Relaxed structures from a DFT study of an O vacancy near the interface of amorphous Al2O3 on β-Ga2O3(-201)

They can include metastable forms and reference structures, such as a clean host or a free molecule. Learned potentials proposed many of the starting structures, and made any amorphous part.

A periodic cell (Al96Ga120O323), relaxed in HSE06:
539
Lattice="10.9108 10.5813 0 -10.2616 10.5813 0 0 0 25.3893" pbc="T T T"
Al 0.484 9.929 0.027
Al 0.828 20.537 0.013
Ga -4.61 8.68 0.113
Ga 5.995 8.684 0.108
Ga 3.704 6.649 0.223
Ga 4.008 17.235 0.226
Ga -0.683 2.272 0.33
Ga -0.371 12.829 0.335
Ga 1.722 4.223 0.442
Ga -2.417 10.721 0.404
Ga 8.187 10.732 0.416
Ga 2.029 14.805 0.46
O 3.401 4.851 0.835
O -5.133 6.94 0.775
O 5.476 6.939 0.776
O 3.712 15.432 0.83
O -2.95 9.061 1.003
O 7.631 9.084 1.021
O 1.001 2.673 1.093
O 0.432 5.502 1.087
O -5.802 9.954 1.092
O 4.789 9.953 1.11
O 1.326 13.231 1.07
O 0.737 16.083 1.064
O -2.173 6.122 1.171
O -0.65 11.04 1.157
O 9.952 11.056 1.16
O -3.583 12.014 1.249
O -6.354 12.486 1.233
O 4.229 12.49 1.244
O -4.037 14.591 1.153
O 6.547 14.599 1.168
O -1.846 16.707 1.153
O 2.638 7.683 1.298
O -0.08 8.487 1.32
O -8.714 10.428 1.315
O 1.864 10.422 1.321
O 6.996 12.016 1.264
O 2.95 18.273 1.295
O 0.246 19.076 1.316
O -1.755 3.386 1.42
O -1.432 13.959 1.397
Ga -4.125 5.882 2.015
Ga -3.788 16.465 2.012
Ga -5.9 14.339 2.086
Ga 4.679 14.337 2.089
Ga -1.88 8.021 2.184
Ga -7.355 9.278 2.161
Ga 3.237 9.273 2.163
Ga -8.172 12.181 2.226
Ga 2.413 12.175 2.234
Ga -1.553 18.611 2.176
Ga 1.059 7.182 2.251
Ga 1.375 17.778 2.255
Ga -5.18 11.376 2.407
Ga 5.408 11.37 2.419
Ga -1.199 4.941 2.499
Ga -2.975 13.479 2.466
Ga 7.609 13.478 2.483
Ga -0.867 15.528 2.465
Ga 0.27 10.104 2.623
Ga 0.594 20.691 2.616
O 4.958 5.311 3.123
O -3.462 7.365 3.137
O 7.136 7.365 3.141
O 5.269 15.895 3.122
O 2.78 3.206 3.162
O 3.088 13.794 3.153
O -0.683 6.713 3.267
O -6.931 10.965 3.293
O 3.65 10.967 3.301
O -4.74 13.103 3.328
O 5.84 13.104 3.338
O -0.357 17.297 3.259
O -2.911 4.634 3.37
O 2.09 6.026 3.437
O -6.287 8.186 3.415
O 4.305 8.184 3.422
O 1.494 8.83 3.413
O -1.324 9.455 3.441
O 9.267 9.457 3.444
O -2.579 15.217 3.351
O 2.407 16.61 3.429
O 1.818 19.417 3.412
O 0.637 1.073 3.482
O -4.118 10.253 3.496
O 6.468 10.253 3.514
O 0.952 11.658 3.478
O -0.052 3.923 3.582
O -1.926 12.347 3.594
O 8.662 12.344 3.604
O 0.269 14.507 3.562
Ga 3.801 6.493 3.956
Ga -4.59 8.536 4.009
Ga 6.003 8.532 4.014
Ga 4.116 17.078 3.956
Ga 1.674 4.352 4.067
Ga -0.245 12.846 4.148
Ga 1.989 14.94 4.07
Ga -0.564 2.257 4.152
Ga -2.461 10.686 4.15
Ga 8.13 10.682 4.161
Ga -0.827 6.88 5.137
Ga -0.503 17.463 5.132
Ga -3.023 4.763 5.217
Ga -7.064 11.1 5.151
Ga 3.522 11.1 5.16
Ga -4.877 13.227 5.187
Ga 5.706 13.226 5.198
Ga -2.695 15.349 5.201
Ga 1.384 8.955 5.251
Ga 1.706 19.538 5.251
O -1.318 5.206 5.727
O 0.854 7.279 5.739
O -7.517 9.432 5.744
O 3.07 9.43 5.749
O -5.363 11.539 5.706
O 5.222 11.538 5.715
O -3.183 13.664 5.743
O -0.992 15.788 5.721
O 1.178 17.86 5.737
O 7.401 13.659 5.752
O 1.505 4.482 5.933
O 3.679 6.599 5.864
O -4.719 8.705 5.891
O 5.872 8.701 5.899
O 1.823 15.068 5.934
O 3.997 17.184 5.863
O -0.709 2.384 6
O -4.173 5.955 5.957
O -1.974 8.051 5.954
O 0.211 10.165 5.991
O -2.574 10.839 5.991
O 8.015 10.834 6.001
O -8.192 12.287 5.975
O 2.391 12.293 5.972
O -0.387 12.973 5.995
O -6.025 14.414 5.952
O 4.553 14.416 5.951
O -3.839 16.535 5.959
O -1.645 18.631 5.961
O 0.535 20.742 5.998
Ga 4.859 5.38 6.945
Ga 1.903 6.23 6.949
Ga 4.102 8.349 6.94
Ga -6.489 8.351 6.937
Ga 5.174 15.962 6.947
Ga 0.504 1.133 6.992
Ga 2.683 3.249 6.973
Ga -0.297 4.14 6.986
Ga -3.537 7.491 6.957
Ga 7.057 7.488 6.967
Ga -1.357 9.594 6.984
Ga 9.233 9.587 6.997
Ga -4.332 10.485 6.969
Ga 6.255 10.481 6.976
Ga 0.827 11.721 6.989
Ga -2.157 12.614 7.012
Ga 8.428 12.606 7.018
Ga 3.003 13.834 6.979
Ga 0.025 14.728 6.989
Ga 2.222 16.815 6.957
O 2.521 7.782 7.945
O 2.845 18.368 7.948
O 0.915 2.903 7.994
O -1.865 3.578 8.003
O 3.105 5.025 7.983
O 0.345 5.665 7.992
O -5.317 7.128 7.975
O 5.274 7.125 7.981
O -3.136 9.233 7.987
O 7.453 9.229 8
O -5.877 9.897 7.965
O 4.709 9.896 7.969
O -0.956 11.368 8.004
O 9.633 11.36 8.012
O -3.723 12.034 7.995
O 6.862 12.03 8.001
O 1.235 13.491 7.996
O -1.539 14.162 8.008
O 3.423 15.61 7.99
O 0.666 16.249 8
O -2.51 6.423 8.214
O -0.32 8.527 8.212
O -8.722 10.644 8.224
O 1.866 10.649 8.216
O -6.54 12.773 8.216
O 4.044 12.771 8.213
O -4.37 14.903 8.224
O 6.211 14.899 8.217
O -2.178 17.006 8.23
O 0.007 19.104 8.231
Ga -3.018 4.762 8.804
Ga -0.817 6.854 8.772
Ga 1.377 8.966 8.758
Ga -7.024 11.087 8.761
Ga 3.562 11.087 8.765
Ga -4.861 13.229 8.794
Ga 5.723 13.227 8.797
Ga -2.688 15.345 8.816
Ga -0.486 17.432 8.806
Ga 1.705 19.542 8.779
Ga 2.972 5.15 9.845
Ga -5.431 7.25 9.843
Ga 5.16 7.253 9.85
Ga -3.254 9.366 9.85
Ga 0.771 3.043 9.852
Ga 7.335 9.359 9.866
Ga -1.085 11.502 9.862
Ga 9.504 11.487 9.869
Ga 1.097 13.635 9.858
Ga 3.291 15.735 9.861
O 0.291 1.358 10.404
O 2.473 3.473 10.4
O 4.656 5.588 10.44
O -3.742 7.688 10.414
O 6.847 7.681 10.433
O -1.565 9.815 10.401
O 9.024 9.804 10.421
O 0.613 11.947 10.396
O 2.8 14.054 10.4
O 4.982 16.168 10.432
O -0.413 4.233 10.6
O -0.936 7 10.638
O -6.592 8.433 10.624
O 3.996 8.447 10.609
O 1.242 9.094 10.616
O -4.417 10.57 10.609
O 6.172 10.563 10.627
O -7.149 11.214 10.621
O 3.437 11.218 10.623
O -2.243 12.7 10.646
O 8.337 12.682 10.636
O -0.065 14.827 10.637
O 1.574 19.67 10.638
O -3.14 4.893 10.671
O 1.824 6.33 10.67
O 5.604 13.347 10.66
O -4.982 13.357 10.66
O -2.806 15.475 10.686
O 2.142 16.92 10.676
O -0.603 17.576 10.672
Ga -1.952 3.652 11.647
Ga 0.207 5.772 11.636
Ga 2.436 7.895 11.638
Ga -5.958 9.977 11.622
Ga 4.625 9.983 11.636
Ga -8.925 10.855 11.623
Ga 1.659 10.872 11.619
Ga -3.802 12.109 11.649
Ga -2.731 6.64 11.709
Ga -0.524 8.746 11.653
Ga 6.781 12.104 11.659
Ga -6.748 12.987 11.653
Ga 3.84 12.992 11.662
Ga -1.614 14.247 11.673
Ga -4.58 15.112 11.72
Ga 6.001 15.113 11.718
Ga 0.567 16.35 11.695
Ga -2.395 17.217 11.731
Ga 2.767 18.453 11.673
Ga -0.196 19.315 11.679
O -2.085 8.186 12.646
O 0.091 10.302 12.601
O -8.302 12.396 12.616
O 2.286 12.399 12.62
O 0.421 20.875 12.618
O 4.084 3.974 12.664
O -4.293 6.079 12.706
O -7.724 9.611 12.669
O 2.851 9.619 12.658
O -5.55 11.759 12.705
O 5.03 11.754 12.728
O 7.232 13.88 12.743
O 4.427 14.544 12.658
O -3.968 16.647 12.724
O -1.763 18.763 12.678
O -0.912 2.574 12.822
O 1.213 4.668 12.79
O -1.504 5.429 12.751
O 0.664 7.547 12.763
O -4.922 8.917 12.843
O 5.659 8.903 12.849
O -2.768 11.029 12.829
O 7.816 11.023 12.85
O -0.567 13.172 12.832
O -3.369 13.896 12.769
O -1.166 16.013 12.784
O 0.994 18.13 12.801
O 3.445 6.881 12.93
O 1.603 15.265 12.856
O 3.771 17.432 12.969
Ga 2.869 5.199 13.306
Ga -1.072 11.493 13.335
Ga 0.782 2.991 13.364
Ga -3.237 9.359 13.424
Ga 7.335 9.354 13.44
Ga 9.515 11.477 13.351
Ga 1.132 13.584 13.396
Ga -5.446 7.284 13.488
Ga 5.14 7.27 13.499
Ga 3.27 15.732 13.459
Al -7.805 9.724 14.44
Al 2.768 9.73 14.428
Al -5.607 11.784 14.505
Al 4.954 11.787 14.542
Al 7.199 13.949 14.545
Al -1.479 5.513 14.57
Al 0.537 7.662 14.572
Al -3.401 13.965 14.578
Al -1.148 16.091 14.61
Al 0.877 18.231 14.622
O 4.42 10.138 14.934
O -6.155 10.16 14.943
O -3.995 12.343 14.998
O 6.592 12.332 15.004
O -2.047 3.891 15.064
O 2.705 5.077 15.117
O 0.143 6.005 15.098
O -8.988 10.816 15.127
O 1.589 10.81 15.132
O -1.742 14.476 15.075
O 0.491 16.568 15.123
O 0.706 2.889 15.186
O 2.129 8.245 15.163
O -1.212 11.562 15.16
O 9.39 11.553 15.184
O 1.048 13.493 15.209
O 5.979 15.1 15.214
O 2.48 18.824 15.184
O -2.597 6.684 15.312
O -5.254 7.385 15.338
O 5.297 7.355 15.346
O -3.338 9.497 15.261
O 7.233 9.479 15.284
O -6.774 12.902 15.297
O -4.672 15.08 15.315
O 3.186 15.61 15.264
O -0.622 8.765 15.362
O 3.818 12.866 15.408
O -2.292 17.233 15.373
O -0.303 19.33 15.421
Al 3.9 3.992 15.838
Al -4.171 6.057 15.905
Al -8.439 12.278 15.976
Al -3.869 16.668 16.04
Al -0.079 10.363 16.124
Al -2.972 11.28 16.136
Al 7.586 11.259 16.14
Al 2.108 12.258 16.075
Al 4.362 14.462 16.121
Al -0.95 2.729 16.187
Al -5.022 9.076 16.196
Al 5.509 9.064 16.197
Al 10.473 10.357 16.177
Al -0.627 13.324 16.191
Al 1.333 5.233 16.399
Al -2.129 8.309 16.412
Al 8.429 8.278 16.438
Al 1.694 15.756 16.453
Al 2.288 8.364 16.977
O -4.623 10.748 17.047
O 0.411 11.971 17.043
O -2.304 12.866 17.023
O 8.285 12.875 17.019
Al 2.662 18.926 17.001
O 0.094 1.386 17.104
O 5.896 10.708 17.072
O 0.005 4.177 17.184
O -1.834 10.193 17.196
O 0.251 14.762 17.184
O 3.004 4.268 17.341
O 1.495 6.798 17.334
O -6.638 9.097 17.277
O 3.904 9.058 17.267
O 8.686 10.222 17.252
O 1.81 17.394 17.343
O -3.695 5.292 17.404
O 6.719 8.035 17.353
O -3.804 8.147 17.375
O 1.351 20.074 17.445
O 0.954 9.459 17.485
O -7.667 11.658 17.526
O 3.014 14.826 17.46
O -3.4 15.748 17.473
O 2.802 11.597 17.615
O -1.278 7.206 17.703
O 5.434 14.095 17.672
O -0.98 17.754 17.724
Al 4.317 10.743 17.947
Al -6.158 10.793 17.913
Al 7.304 13.994 18.069
Al -9.192 11.04 18.273
Al -3.15 13.878 18.275
Al -2.4 5.977 18.353
Al 1.125 11.028 18.436
Al -2.085 16.496 18.374
O -4.995 13.666 18.552
Al 0.334 7.406 18.689
Al 4.185 14.741 18.739
Al 0.639 17.984 18.685
Al -2.115 11.014 18.816
Al 3.769 3.995 18.919
Al -0.364 4.129 18.907
O -2.114 4.283 18.916
Al 8.13 11.1 18.853
Al 0.041 14.694 18.922
O -1.716 14.843 19.009
Al -3.862 8.333 19.144
Al 6.632 8.261 19.135
O 6.991 12.502 19.164
O -0.533 11.329 19.441
O -3.105 12.352 19.387
O 0.101 5.759 19.569
O 2.144 7.832 19.639
O 0.503 16.334 19.568
O 2.51 18.539 19.594
O 4.273 5.536 19.695
O 4.932 8.349 19.717
O -5.573 8.438 19.719
O -2.779 9.602 19.743
O 7.577 9.607 19.719
O 4.722 11.041 19.683
O -5.81 11.137 19.652
O 4.558 16.195 19.661
O -2.774 17.373 19.74
O -3.073 6.825 19.752
O 0.385 2.883 19.868
O -9.061 10.781 19.935
O 9.494 11.248 19.901
O 0.912 13.487 19.859
O 0.092 19.164 19.916
O -0.224 8.54 19.969
O 1.737 10.659 20.017
O 3.881 13.564 20.022
Al 3.666 7.134 20.12
Al -6.893 7.25 20.105
Al -4.675 12.646 20.147
Al 5.58 12.652 20.28
Al 1.974 3.18 20.689
Al 1.339 9.044 20.847
Al 4.406 9.72 20.799
Al -6.104 9.819 20.801
Al 2.344 13.683 20.845
Al 1.615 19.716 20.809
Al -0.021 1.313 20.895
Al 9.109 9.595 20.868
Al 0.443 11.821 20.916
Al -1.453 9.38 21.019
O -4.396 14.277 21.016
O 6.18 14.319 20.982
Al 0.324 5.841 21.321
Al 5.368 15.891 21.344
Al 0.691 16.406 21.316
Al 5.077 5.285 21.36
Al -2.599 6.426 21.418
Al -2.24 17.065 21.406
O 1.612 4.693 21.727
O -7.611 9.473 21.744
O 2.029 15.251 21.701
O -6.454 6.896 21.789
O 4.14 6.854 21.817
O 2.957 9.371 21.827
O -0.983 15.804 21.835
O 1.621 1.909 21.885
O -1.339 5.205 21.851
O 0.024 10.239 21.866
O -4.74 12.033 21.915
O -1.561 18.596 21.918
O 0.394 20.827 21.908
O 0.911 7.341 22.032
O -1.9 7.927 22.01
O 5.788 12.068 21.979
O 1.957 12.42 21.97
O 1.281 17.903 22.002
O -4.169 6.23 22.102
O -4.984 9.33 22.076
O 5.567 9.326 22.075
O -3.81 16.811 22.104
O -0.732 12.757 22.183
O -1.072 2.192 22.25
O -2.378 10.491 22.296
O 8.186 10.511 22.334
Al -4.034 10.646 22.745
Al 6.52 10.643 22.743
Al -4.638 13.678 22.746
O 4.303 4.382 22.757
Al 5.517 7.65 22.818
Al -5.081 7.66 22.82
Al 5.971 13.727 22.765
O 4.636 14.995 22.767
Al -1.664 3.711 22.916
Al -1.342 14.287 22.877
Al 2.661 4.748 23.159
Al -0.964 11.216 23.196
Al 9.634 11.21 23.205
Al 3.004 15.345 23.197
O -3.361 3.701 23.511
Al -7.451 9.425 23.537
O -3.038 14.248 23.484
Al 1.765 1.741 23.608
Al 3.143 9.398 23.597
Al 2.099 12.301 23.7
Al 1.338 17.961 23.731
Al -1.598 18.884 23.66
Al 1.019 7.354 23.76
Al -1.934 8.23 23.76
O -3.654 7.952 24.003
O 6.955 7.983 23.98
O -7.18 11.129 24.07
O 3.406 11.111 24.121
O 2.086 3.404 24.159
O 2.247 6.129 24.227
O -6.287 8.185 24.179
O 4.316 8.161 24.208
O 2.409 13.991 24.166
O 2.563 16.73 24.225
O -0.361 17.617 24.235
O 0.282 1.035 24.338
O -0.677 7.002 24.283
O 1.56 8.939 24.288
O 0.588 11.595 24.337
O 1.891 19.54 24.256
O -0.806 4.11 24.434
O -1.13 9.699 24.387
O 9.464 9.724 24.4
O -4.967 12.978 24.392
O 5.619 13.008 24.412
O -0.491 14.707 24.396
O -4.347 10.496 24.498
O 6.22 10.503 24.5
O -1.973 12.226 24.653
O 8.608 12.249 24.684
Al -5.754 11.545 25.133
Al 4.85 11.558 25.15
Al -3.421 13.448 25.134
Al 7.168 13.454 25.156
Al -0.969 5.616 25.329
Al -0.655 16.226 25.281
